Relaxed crystal structures

LiGa4VO8 (C2/m), relaxed in r2SCAN+U:
{"group": "C2/m", "cell": {"a": 9.982, "b": 5.861, "c": 5.745, "beta": 123.98}, "sites": [["Li", "2a", 0, 0, 0], ["Ga", "4e", 0.25, 0.25, 0], ["Ga", "4i", 0.3824, 0, 0.6212], ["V", "2c", 0, 0, 0.5], ["O", "4i", 0.2489, 0, 0.2297], ["O", "4i", 0.2496, 0, 0.7599], ["O", "8j", 0.0118, 0.2404, 0.7536]]}

Sr2TaVO6 (I4/m), relaxed in r2SCAN+U:
{"group": "I4/m", "cell": {"a": 5.548, "c": 8.092}, "sites": [["Sr", "4d", 0, 0.5, 0.25], ["V", "2a", 0, 0, 0], ["Ta", "2b", 0, 0, 0.5], ["O", "4e", 0, 0, 0.2553], ["O", "8h", 0.2859, 0.214, 0]]}

La2TiVO6 (P21/c), relaxed in r2SCAN+U:
{"group": "P2_1/n", "cell": {"a": 5.578, "b": 5.636, "c": 7.905, "beta": 89.92}, "sites": [["La", "4e", 0.9925, 0.0388, 0.2506], ["V", "2b", 0.5, 0, 0], ["Ti", "2c", 0, 0.5, 0], ["O", "4e", 0.0805, 0.4797, 0.2419], ["O", "4e", 0.719, 0.2969, 0.0414], ["O", "4e", 0.2016, 0.2183, 0.9562]]}

Ba2VMoO6 (I4/mmm), relaxed in r2SCAN+U:
{"group": "I4/mmm", "cell": {"a": 5.7, "c": 8.028}, "sites": [["Ba", "4d", 0, 0.5, 0.25], ["V", "2a", 0, 0, 0], ["Mo", "2b", 0, 0, 0.5], ["O", "4e", 0, 0, 0.2609], ["O", "8h", 0.2484, 0.2484, 0]]}

Sr2VWO6 (P21/c), relaxed in r2SCAN+U:
{"group": "P2_1/n", "cell": {"a": 5.583, "b": 5.565, "c": 7.936, "beta": 89.87}, "sites": [["Sr", "4e", 1.0003, 0.0073, 0.2495], ["V", "2b", 0.5, 0, 0], ["W", "2c", 0, 0.5, 0], ["O", "4e", 0.0354, 0.498, 0.2502], ["O", "4e", 0.7443, 0.2746, 0.0169], ["O", "4e", 0.2357, 0.232, 0.9822]]}

Sr2VWO6 (I4/m), relaxed in r2SCAN+U:
{"group": "I4/m", "cell": {"a": 5.583, "c": 7.908}, "sites": [["Sr", "4d", 0, 0.5, 0.25], ["V", "2a", 0, 0, 0], ["W", "2b", 0, 0, 0.5], ["O", "4e", 0, 0, 0.2586], ["O", "8h", 0.2762, 0.222, 0]]}

PdVAsO6 (P312), relaxed in r2SCAN+U:
{"group": "P312", "cell": {"a": 4.902, "c": 4.565}, "sites": [["Pd", "1a", 0, 0, 0], ["As", "1d", "1/3", "2/3", 0.5], ["V", "1f", "2/3", "1/3", 0.5], ["O", "6l", 0.3666, 0.9934, 0.2791]]}

Ba2VWO6 (R-3m), relaxed in r2SCAN+U:
{"group": "R-3m", "cell": {"a": 5.813, "c": 28.411}, "sites": [["Ba", "6c", 0, 0, 0.1279], ["Ba", "6c", 0, 0, 0.2843], ["W", "3a", 0, 0, 0], ["W", "3b", 0, 0, 0.5], ["V", "6c", 0, 0, 0.409], ["O", "18h", 0.4889, 0.5111, 0.1258], ["O", "18h", 0.5085, 0.4915, 0.2946]]}

Ba2VWO6 (P4/mmm), relaxed in r2SCAN+U:
{"group": "P4/mmm", "cell": {"a": 4.049, "c": 8.055}, "sites": [["Ba", "2h", 0.5, 0.5, 0.2374], ["V", "1a", 0, 0, 0], ["W", "1b", 0, 0, 0.5], ["O", "2f", 0, 0.5, 0], ["O", "2e", 0, 0.5, 0.5], ["O", "2g", 0, 0, 0.2642]]}
